Relaxed structures from a DFT study of these cases:
- N on Si's site near the interface of pseudomorphic Si0.75Ge0.25 on Si(001)
- N on Si's site with added H near the interface of pseudomorphic Si0.75Ge0.25 on Si(001)

They can include metastable forms and reference structures, such as a clean host or a free molecule. Learned potentials proposed many of the starting structures, and made any amorphous part.

A periodic cell (Ge30HSi210, charge +1), relaxed in r2SCAN:
241
Lattice="12.174 0 0 0 12.174 0 0 0 32.9198" pbc="T T T"
Si 7.922 0.593 0.708
Si 11.568 1.847 0.709
Si 3.043 3.027 0.727
Si 6.686 4.281 0.708
Ge 10.348 5.47 0.73
Si 1.834 6.68 0.724
Si 5.476 7.921 0.722
Ge 9.125 9.13 0.729
Ge 0.631 10.304 0.707
Si 4.275 11.563 0.733
Ge 0.015 0.019 2.103
Si 3.663 1.211 2.097
Ge 7.314 2.438 2.099
Si 10.972 3.627 2.119
Si 2.41 4.845 2.075
Si 6.109 6.103 2.071
Si 9.753 7.304 2.132
Si 1.233 8.475 2.122
Si 4.86 9.733 2.102
Si 8.478 10.972 2.104
Si 1.866 0.604 3.48
Si 5.473 1.793 3.475
Si 9.166 3.024 3.49
Si 0.606 4.269 3.472
Ge 4.252 5.491 3.451
Si 7.914 6.705 3.451
Si 11.583 7.889 3.488
Si 3.043 9.13 3.478
Si 6.674 10.347 3.474
Ge 10.31 11.561 3.511
Si 7.297 8.511 4.803
Si 10.975 9.703 4.841
Si 2.467 10.967 4.835
Si 9.722 1.237 4.904
Ge 1.21 2.428 4.879
Ge 4.87 3.621 4.887
Ge 8.534 4.872 4.864
Si 0.005 6.071 4.866
Si 3.613 7.312 4.851
Si 6.089 12.171 4.851
Si 7.888 0.633 6.232
Si 1.823 6.676 6.233
Ge 5.48 7.878 6.214
Ge 9.136 9.074 6.212
Ge 0.621 10.36 6.232
Si 4.261 11.607 6.21
Si 11.536 1.819 6.278
Si 3.031 3.042 6.291
Si 6.708 4.247 6.271
Si 10.383 5.459 6.26
Si 12.172 0.02 7.648
Si 3.655 1.217 7.625
Si 7.302 2.432 7.627
Si 10.957 3.644 7.644
Si 2.428 4.87 7.629
Si 6.079 6.046 7.631
Si 9.721 7.242 7.625
Si 1.208 8.491 7.59
Ge 4.88 9.778 7.606
Ge 8.537 10.969 7.62
Si 1.832 0.622 8.993
Si 5.475 1.846 8.984
Si 9.124 3.024 9.001
Si 0.611 4.259 9.005
Si 4.26 5.438 8.992
Si 7.903 6.642 8.979
Ge 11.553 7.908 9.006
Ge 3.005 9.136 9.003
Si 6.709 10.347 9.004
Si 10.373 11.568 9.026
Ge 6.113 0.018 10.377
Si 9.728 1.204 10.37
Si 1.248 2.445 10.361
Si 4.862 3.636 10.383
Si 8.483 4.836 10.357
Si 0.022 6.068 10.385
Ge 3.655 7.261 10.408
Ge 7.311 8.496 10.377
Si 10.949 9.753 10.411
Si 2.375 10.977 10.375
Ge 11.586 1.789 11.744
Ge 10.317 5.5 11.734
Si 7.946 0.619 11.786
Si 3.04 3.046 11.758
Si 6.683 4.247 11.751
Si 1.805 6.665 11.79
Si 5.494 7.865 11.791
Si 9.133 9.151 11.777
Si 0.603 10.335 11.767
Ge 4.218 11.57 11.76
Si 3.606 1.231 13.143
Si 7.316 2.444 13.123
Si 2.44 4.855 13.145
Si 9.692 7.328 13.137
Si 1.232 8.516 13.119
Si 8.523 10.962 13.149
Ge 10.95 3.65 13.172
Si 6.088 6.053 13.152
Ge 4.874 9.703 13.176
Si 0.004 12.127 13.159
Si 1.822 0.565 14.512
Ge 5.469 1.82 14.518
Si 9.087 3.063 14.531
Si 0.639 4.249 14.516
Si 4.256 5.469 14.519
Si 7.898 6.691 14.518
Ge 11.548 7.937 14.503
Si 3.012 9.098 14.543
Si 6.723 10.348 14.543
Si 10.347 11.546 14.511
Ge 9.71 1.211 15.901
Ge 1.222 2.408 15.909
Si 4.862 3.67 15.91
Si 8.504 4.88 15.899
Ge 0.01 6.064 15.918
Si 3.646 7.286 15.894
Si 7.303 8.511 15.892
Si 10.939 9.762 15.915
Si 2.425 10.932 15.894
Si 6.075 12.142 15.912
Si 5.469 7.912 17.25
Si 7.87 0.584 17.29
Si 11.549 1.817 17.301
Si 3.067 3.043 17.288
Si 6.686 4.266 17.265
Si 10.317 5.458 17.282
Si 1.853 6.694 17.294
Si 9.12 9.116 17.262
Si 0.6 10.348 17.267
Si 4.244 11.545 17.263
Si 3.653 1.204 18.632
Si 7.282 2.43 18.626
Si 10.937 3.643 18.644
Si 2.437 4.861 18.645
Si 6.068 6.089 18.621
Si 9.732 7.296 18.633
Si 1.215 8.522 18.634
Si 4.857 9.725 18.629
Si 8.498 10.93 18.631
Si 12.166 12.163 18.643
Si 1.824 0.601 19.996
Si 5.47 1.815 20.001
Si 9.108 3.028 19.989
Si 0.599 4.255 19.989
Si 4.256 5.475 20.003
Si 7.888 6.704 19.978
Si 11.562 7.906 19.993
Si 3.035 9.127 19.999
Si 6.68 10.331 19.998
Si 10.331 11.53 19.98
Si 9.698 1.179 21.327
Si 1.213 2.436 21.35
Si 8.473 4.864 21.324
Si 4.856 3.644 21.358
Si 0.004 6.077 21.352
Si 3.646 7.301 21.361
Si 7.293 8.513 21.365
Si 10.949 9.725 21.363
Si 2.431 10.952 21.362
Si 6.075 12.16 21.357
Si 7.897 0.584 22.723
Si 11.551 1.751 22.661
Si 3.036 3.026 22.725
Si 6.677 4.253 22.724
Si 10.299 5.519 22.662
Si 1.817 6.705 22.727
Si 5.47 7.909 22.728
Si 9.124 9.121 22.724
Si 0.604 10.343 22.72
Si 4.255 11.554 22.724
Si 10.64 3.54 23.854
Si 3.644 1.204 24.086
Si 7.256 2.408 24.073
Si 2.511 4.892 24.066
Si 6.104 6.089 24.086
Si 9.735 7.302 24.098
Si 1.223 8.528 24.092
Si 4.869 9.735 24.09
Si 8.514 10.942 24.092
Si 12.161 12.158 24.098
H 11.868 3.942 24.773
Si 1.824 0.598 25.444
Si 11.572 7.917 25.445
Si 5.456 1.808 25.459
Si 9.049 3.007 25.477
Si 4.304 5.488 25.471
Si 7.917 6.696 25.457
Si 3.048 9.132 25.454
Si 6.692 10.339 25.455
Si 10.338 11.549 25.454
Si 0.919 4.361 25.688
Si 9.744 1.198 26.822
Si 4.884 3.644 26.821
Si 8.521 4.872 26.818
Si 3.663 7.313 26.82
Si 7.309 8.52 26.82
Si 10.958 9.732 26.822
Si 2.437 10.954 26.819
Si 6.087 12.164 26.819
Si 1.262 2.383 26.88
Si 0.006 6.148 26.881
Si 7.911 0.601 28.183
Si 11.56 1.829 28.195
Si 3.087 3.038 28.218
Si 6.703 4.251 28.189
Si 10.345 5.461 28.192
Si 1.86 6.719 28.216
Si 5.488 7.909 28.181
Si 9.133 9.126 28.182
Si 0.613 10.346 28.178
Si 4.263 11.561 28.184
Si 6.085 6.08 29.543
Si 9.736 7.297 29.541
Si 4.878 9.732 29.539
Si 8.526 10.953 29.546
Si 0.008 12.169 29.543
Si 3.672 1.203 29.568
Si 7.308 2.424 29.55
Si 10.962 3.649 29.564
Si 2.446 4.871 29.557
Si 1.23 8.54 29.563
Si 1.832 0.605 30.91
Si 5.49 1.82 30.928
Si 9.128 3.033 30.913
Si 0.622 4.261 30.914
Si 4.268 5.477 30.921
Si 7.907 6.69 30.9
Si 11.567 7.903 30.895
Si 3.065 9.129 30.915
Si 6.697 10.345 30.904
Si 10.355 11.568 30.901
Si 10.956 9.73 32.237
Si 9.748 1.211 32.277
Si 1.225 2.431 32.273
Si 4.865 3.648 32.283
Si 8.5 4.862 32.256
Si 0.022 6.094 32.264
Si 3.656 7.301 32.285
Si 7.281 8.511 32.257
Si 2.477 10.96 32.263
Si 6.096 12.162 32.281

A periodic cell (Ge30HSi210, net moment 1 μB), relaxed in r2SCAN:
241
Lattice="12.174 0 0 0 12.174 0 0 0 32.9198" pbc="T T T"
Si 7.924 0.602 0.699
Si 11.575 1.86 0.707
Si 3.051 3.038 0.728
Si 6.689 4.289 0.698
Ge 10.352 5.481 0.725
Si 1.847 6.703 0.738
Si 5.481 7.931 0.717
Ge 9.13 9.14 0.721
Ge 0.639 10.315 0.703
Si 4.296 11.564 0.742
Ge 0.022 0.03 2.099
Si 3.671 1.219 2.094
Ge 7.317 2.447 2.092
Si 10.976 3.639 2.115
Si 2.417 4.857 2.075
Si 6.114 6.112 2.064
Si 9.757 7.314 2.128
Si 1.243 8.494 2.128
Si 4.876 9.739 2.108
Si 8.483 10.981 2.098
Ge 4.258 5.502 3.45
Si 7.918 6.714 3.446
Si 1.872 0.614 3.477
Si 5.479 1.802 3.473
Si 9.169 3.033 3.485
Si 0.61 4.279 3.469
Si 11.588 7.899 3.485
Si 3.052 9.146 3.482
Si 6.686 10.354 3.478
Ge 10.316 11.571 3.505
Si 6.096 0.006 4.85
Si 7.305 8.517 4.804
Si 10.979 9.713 4.838
Si 2.473 10.981 4.838
Si 9.726 1.246 4.9
Ge 1.215 2.438 4.876
Ge 4.875 3.63 4.886
Ge 8.537 4.881 4.86
Si 0.009 6.081 4.864
Si 3.619 7.323 4.851
Si 7.894 0.643 6.231
Si 1.827 6.686 6.231
Ge 5.486 7.887 6.214
Ge 9.143 9.082 6.213
Ge 0.625 10.37 6.231
Si 4.268 11.62 6.211
Si 11.54 1.828 6.276
Si 3.035 3.052 6.29
Si 6.712 4.256 6.269
Si 10.386 5.467 6.257
Si 0.002 0.029 7.647
Si 3.659 1.228 7.626
Si 7.306 2.441 7.626
Si 10.96 3.652 7.643
Si 2.431 4.879 7.628
Si 6.083 6.055 7.631
Si 9.726 7.25 7.625
Si 1.212 8.5 7.588
Ge 4.885 9.787 7.606
Ge 8.541 10.977 7.62
Si 1.835 0.63 8.993
Si 5.479 1.856 8.985
Si 9.128 3.032 9
Si 0.615 4.266 9.004
Si 4.263 5.446 8.992
Si 7.907 6.65 8.979
Ge 11.558 7.915 9.006
Ge 3.008 9.144 9.003
Si 6.712 10.356 9.005
Si 10.377 11.576 9.026
Ge 6.116 0.026 10.378
Si 9.731 1.212 10.369
Si 1.252 2.452 10.361
Si 4.866 3.646 10.384
Si 8.486 4.844 10.357
Si 0.025 6.075 10.386
Ge 3.658 7.269 10.409
Ge 7.313 8.504 10.378
Si 10.952 9.761 10.411
Si 2.378 10.985 10.374
Ge 11.588 1.796 11.745
Ge 10.319 5.507 11.735
Si 7.949 0.627 11.786
Si 3.043 3.053 11.758
Si 6.686 4.256 11.753
Si 1.807 6.672 11.791
Si 5.497 7.873 11.792
Si 9.135 9.159 11.777
Si 0.606 10.341 11.767
Ge 4.22 11.576 11.76
Si 3.607 1.237 13.144
Si 7.317 2.451 13.125
Si 2.443 4.862 13.146
Si 9.693 7.335 13.137
Si 1.234 8.522 13.121
Ge 10.951 3.657 13.173
Si 6.091 6.061 13.155
Ge 4.876 9.71 13.178
Si 8.525 10.969 13.15
Si 0.006 12.133 13.159
Si 1.823 0.571 14.512
Ge 5.471 1.825 14.519
Si 9.089 3.07 14.533
Si 0.641 4.255 14.517
Si 4.258 5.474 14.521
Si 7.901 6.7 14.522
Ge 11.548 7.944 14.504
Si 3.015 9.103 14.545
Si 6.726 10.355 14.545
Si 10.349 11.554 14.514
Ge 9.711 1.218 15.904
Ge 1.22 2.414 15.91
Si 4.863 3.674 15.911
Si 8.505 4.885 15.9
Ge 0.009 6.07 15.918
Si 3.65 7.29 15.898
Si 7.306 8.52 15.896
Si 10.938 9.768 15.917
Si 2.424 10.938 15.893
Si 6.077 12.149 15.915
Si 7.872 0.591 17.295
Si 11.549 1.825 17.305
Si 3.065 3.049 17.288
Si 6.687 4.266 17.265
Si 10.318 5.463 17.285
Si 1.851 6.7 17.293
Si 5.475 7.913 17.255
Si 9.121 9.127 17.27
Si 0.599 10.354 17.268
Si 4.243 11.55 17.261
Si 3.649 1.207 18.63
Si 7.286 2.437 18.634
Si 2.427 4.866 18.643
Si 6.073 6.086 18.624
Si 9.73 7.302 18.634
Si 1.213 8.527 18.634
Si 4.856 9.73 18.627
Si 8.504 10.943 18.642
Si 12.164 12.168 18.645
Si 10.937 3.65 18.651
Si 1.819 0.608 19.996
Si 5.465 1.822 19.996
Si 9.11 3.035 20.002
Si 0.596 4.261 20
Si 4.247 5.482 19.992
Si 7.897 6.686 19.985
Si 11.56 7.908 19.992
Si 3.034 9.131 19.999
Si 6.677 10.336 19.995
Si 10.334 11.555 19.998
Si 4.841 3.653 21.344
Si 7.28 8.501 21.343
Si 9.721 1.207 21.355
Si 1.204 2.432 21.357
Si 8.504 4.866 21.355
Si 12.164 6.086 21.36
Si 3.638 7.302 21.36
Si 10.944 9.73 21.356
Si 2.426 10.957 21.36
Si 6.073 12.167 21.352
Si 7.897 0.598 22.712
Si 11.55 1.821 22.713
Si 3.026 3.044 22.72
Si 6.66 4.267 22.694
Si 10.335 5.473 22.718
Si 1.814 6.695 22.723
Si 5.464 7.907 22.72
Si 9.107 9.1 22.693
Si 0.597 10.346 22.719
Si 4.25 11.566 22.723
Si 7.258 2.438 24.043
Si 8.486 10.919 24.046
Si 12.161 0.003 24.079
Si 3.634 1.219 24.082
Si 10.952 3.645 24.078
Si 2.425 4.869 24.085
Si 6.075 6.083 24.081
Si 9.729 7.297 24.082
Si 1.205 8.522 24.083
Si 4.855 9.734 24.08
Si 1.811 0.604 25.448
Si 5.463 1.825 25.441
Si 9.07 3.078 25.379
Si 0.598 4.266 25.449
Si 4.255 5.477 25.446
Si 7.906 6.689 25.444
Si 11.555 7.912 25.445
Si 3.031 9.129 25.443
Si 6.679 10.336 25.442
Si 10.318 11.5 25.381
Si 9.393 1.103 26.549
Si 1.298 2.466 26.803
Si 4.898 3.662 26.804
Si 8.527 4.869 26.813
Si 0.005 6.095 26.812
Si 3.65 7.306 26.805
Si 7.297 8.515 26.803
Si 10.941 9.735 26.814
Si 2.413 10.951 26.807
Si 6.031 12.154 26.798
H 10.648 1.519 27.498
Si 7.823 0.58 28.178
Si 3.093 3.064 28.182
Si 6.709 4.266 28.173
Si 10.357 5.479 28.168
Si 1.832 6.704 28.174
Si 5.476 7.91 28.166
Si 9.119 9.126 28.171
Si 0.599 10.347 28.167
Si 4.225 11.556 28.177
Si 11.901 1.941 28.431
Si 3.663 1.222 29.542
Si 7.309 2.439 29.535
Si 2.449 4.885 29.538
Si 6.087 6.088 29.533
Si 9.739 7.303 29.531
Si 1.225 8.53 29.536
Si 4.873 9.736 29.527
Si 8.527 10.957 29.533
Si 10.984 3.719 29.609
Si 0.062 12.14 29.6
Si 1.872 0.604 30.943
Si 5.488 1.828 30.909
Si 9.133 3.037 30.903
Si 0.649 4.301 30.939
Si 4.268 5.487 30.909
Si 7.91 6.699 30.89
Si 11.569 7.914 30.886
Si 3.06 9.129 30.9
Si 6.696 10.352 30.893
Si 10.352 11.582 30.896
Si 8.504 4.869 32.245
Si 7.285 8.519 32.249
Si 10.962 9.742 32.229
Si 9.754 1.223 32.274
Si 1.233 2.445 32.275
Si 4.866 3.656 32.271
Si 0.038 6.127 32.282
Si 3.659 7.311 32.279
Si 2.506 10.953 32.278
Si 6.099 12.172 32.268

A periodic cell (Ge30HSi210, net moment 1 μB), relaxed in r2SCAN:
241
Lattice="12.174 0 0 0 12.174 0 0 0 32.9198" pbc="T T T"
Si 7.902 0.596 0.699
Si 11.552 1.851 0.703
Si 3.024 3.029 0.724
Si 6.667 4.284 0.702
Ge 10.33 5.473 0.726
Si 1.81 6.684 0.727
Si 5.453 7.917 0.725
Ge 9.11 9.132 0.725
Ge 0.617 10.306 0.703
Si 4.255 11.562 0.728
Ge 0.003 0.024 2.097
Si 3.648 1.213 2.093
Ge 7.3 2.441 2.093
Si 10.959 3.632 2.115
Si 2.395 4.848 2.074
Si 6.093 6.102 2.071
Si 9.741 7.308 2.13
Si 1.217 8.481 2.123
Si 4.846 9.736 2.099
Si 8.464 10.976 2.098
Si 7.902 6.708 3.448
Si 1.854 0.608 3.478
Si 5.46 1.796 3.471
Si 9.153 3.029 3.485
Si 0.593 4.273 3.47
Ge 4.238 5.492 3.451
Si 11.569 7.895 3.488
Si 3.03 9.134 3.477
Si 6.662 10.351 3.47
Ge 10.298 11.567 3.505
Si 6.082 0.002 4.847
Si 3.606 7.317 4.85
Si 7.289 8.516 4.8
Si 10.965 9.711 4.839
Si 2.459 10.973 4.834
Si 9.715 1.243 4.9
Ge 1.203 2.434 4.877
Ge 4.862 3.623 4.885
Ge 8.526 4.877 4.861
Si 12.172 6.077 4.865
Si 7.883 0.639 6.229
Si 1.817 6.681 6.231
Ge 5.475 7.883 6.212
Ge 9.129 9.081 6.21
Ge 0.614 10.366 6.23
Si 4.256 11.613 6.208
Si 11.529 1.825 6.276
Si 3.025 3.047 6.29
Si 6.702 4.252 6.268
Si 10.377 5.464 6.258
Si 12.171 0.027 7.647
Si 3.653 1.224 7.625
Si 7.301 2.439 7.625
Si 10.955 3.651 7.643
Si 2.426 4.877 7.628
Si 6.078 6.053 7.629
Si 9.72 7.249 7.623
Si 1.206 8.498 7.588
Ge 4.879 9.785 7.605
Ge 8.535 10.976 7.619
Si 1.832 0.628 8.993
Si 5.475 1.853 8.983
Si 9.124 3.03 8.999
Si 0.611 4.265 9.004
Si 4.26 5.445 8.991
Si 7.903 6.649 8.978
Ge 11.554 7.914 9.004
Ge 3.005 9.143 9.002
Si 6.709 10.354 9.004
Si 10.374 11.574 9.026
Ge 6.118 0.027 10.377
Si 9.733 1.212 10.368
Si 1.253 2.453 10.361
Si 4.868 3.646 10.381
Si 8.488 4.844 10.356
Si 0.026 6.075 10.386
Ge 3.66 7.269 10.408
Ge 7.316 8.504 10.376
Si 10.955 9.76 10.41
Si 2.38 10.985 10.375
Ge 11.591 1.797 11.744
Ge 10.322 5.507 11.735
Si 7.953 0.627 11.785
Si 3.047 3.056 11.756
Si 6.69 4.256 11.751
Si 1.81 6.673 11.791
Si 5.5 7.874 11.791
Si 9.14 9.157 11.775
Si 0.609 10.342 11.767
Ge 4.224 11.578 11.76
Si 3.618 1.243 13.141
Si 7.327 2.454 13.123
Si 2.451 4.865 13.146
Si 9.702 7.336 13.138
Si 1.243 8.524 13.122
Si 8.536 10.969 13.146
Ge 10.96 3.658 13.173
Si 6.099 6.063 13.153
Ge 4.885 9.713 13.177
Si 0.015 12.135 13.158
Si 1.835 0.577 14.508
Ge 5.483 1.83 14.519
Si 9.098 3.072 14.533
Si 0.651 4.258 14.518
Si 4.269 5.478 14.52
Si 7.91 6.701 14.523
Ge 11.558 7.945 14.505
Si 3.026 9.107 14.544
Si 6.739 10.355 14.54
Si 10.358 11.555 14.512
Ge 9.727 1.22 15.903
Ge 1.238 2.418 15.91
Si 4.881 3.681 15.912
Si 8.519 4.888 15.902
Ge 0.025 6.073 15.921
Si 3.666 7.296 15.898
Si 7.319 8.523 15.897
Si 10.952 9.771 15.917
Si 2.443 10.948 15.887
Si 6.099 12.151 15.908
Si 7.89 0.594 17.294
Si 11.566 1.829 17.304
Si 3.086 3.052 17.287
Si 6.704 4.274 17.271
Si 10.333 5.468 17.285
Si 1.872 6.704 17.294
Si 5.491 7.918 17.259
Si 9.135 9.131 17.271
Si 0.618 10.367 17.257
Si 4.271 11.551 17.252
Si 0.01 -0.001 18.642
Si 3.687 1.207 18.617
Si 7.306 2.44 18.635
Si 10.959 3.655 18.647
Si 2.457 4.87 18.645
Si 6.096 6.095 18.635
Si 9.747 7.308 18.634
Si 1.239 8.545 18.617
Si 4.877 9.738 18.63
Si 8.523 10.948 18.645
Si 1.863 0.601 19.969
Si 5.492 1.824 20.003
Si 9.133 3.041 20
Si 0.621 4.268 19.991
Si 4.277 5.481 20.008
Si 7.92 6.7 20.001
Si 11.587 7.938 19.967
Si 3.054 9.138 19.997
Si 6.698 10.343 20.004
Si 10.352 11.562 20.001
Si 1.261 2.427 21.32
Si 0.033 6.122 21.324
Si 9.736 1.217 21.36
Si 4.884 3.65 21.365
Si 8.525 4.865 21.359
Si 3.663 7.312 21.361
Si 7.308 8.519 21.367
Si 10.961 9.738 21.361
Si 2.444 10.96 21.359
Si 6.094 12.172 21.366
Si 7.919 0.598 22.732
Si 11.621 1.786 22.656
Si 3.052 3.045 22.722
Si 6.705 4.265 22.732
Si 10.373 5.541 22.658
Si 1.838 6.708 22.721
Si 5.484 7.915 22.728
Si 9.135 9.128 22.726
Si 0.612 10.351 22.721
Si 4.262 11.566 22.727
Si 11.293 3.76 23.829
Si 3.617 1.207 24.085
Si 7.22 2.402 24.083
Si 2.481 4.888 24.078
Si 6.101 6.092 24.09
Si 9.75 7.305 24.093
Si 1.221 8.527 24.085
Si 4.866 9.739 24.089
Si 8.511 10.946 24.094
Si 12.161 12.169 24.091
H 10.045 3.336 24.772
Si 7.919 6.696 25.449
Si 10.331 11.561 25.45
Si 1.803 0.602 25.452
Si 5.424 1.806 25.462
Si 0.687 4.29 25.459
Si 4.287 5.487 25.455
Si 11.57 7.919 25.45
Si 3.04 9.133 25.451
Si 6.684 10.34 25.458
Si 8.787 2.929 25.712
Si 1.202 2.429 26.812
Si 4.853 3.649 26.817
Si 12.161 6.09 26.813
Si 3.645 7.305 26.811
Si 7.297 8.515 26.817
Si 10.946 9.738 26.817
Si 2.422 10.955 26.815
Si 6.067 12.161 26.82
Si 9.707 1.151 26.886
Si 8.457 4.902 26.883
Si 7.871 0.573 28.218
Si 11.553 1.833 28.185
Si 3.026 3.044 28.179
Si 6.642 4.263 28.22
Si 10.339 5.467 28.181
Si 1.816 6.697 28.174
Si 5.466 7.907 28.176
Si 9.119 9.127 28.18
Si 0.598 10.347 28.176
Si 4.242 11.56 28.183
Si 12.165 -0.001 29.537
Si 3.638 1.219 29.543
Si 2.418 4.872 29.538
Si 9.72 7.296 29.535
Si 1.206 8.521 29.537
Si 4.857 9.73 29.536
Si 7.28 2.425 29.555
Si 10.94 3.649 29.554
Si 6.041 6.092 29.567
Si 8.496 10.931 29.57
Si 1.814 0.608 30.904
Si 5.456 1.823 30.92
Si 9.107 3.035 30.909
Si 0.601 4.263 30.904
Si 4.224 5.482 30.927
Si 7.887 6.692 30.898
Si 11.55 7.905 30.888
Si 3.037 9.121 30.901
Si 6.668 10.332 30.919
Si 10.337 11.569 30.899
Si 10.942 9.732 32.233
Si 9.73 1.214 32.272
Si 1.207 2.436 32.266
Si 4.84 3.652 32.279
Si 8.481 4.863 32.251
Si 0.004 6.096 32.259
Si 3.626 7.306 32.289
Si 7.259 8.503 32.265
Si 2.459 10.958 32.251
Si 6.071 12.166 32.274
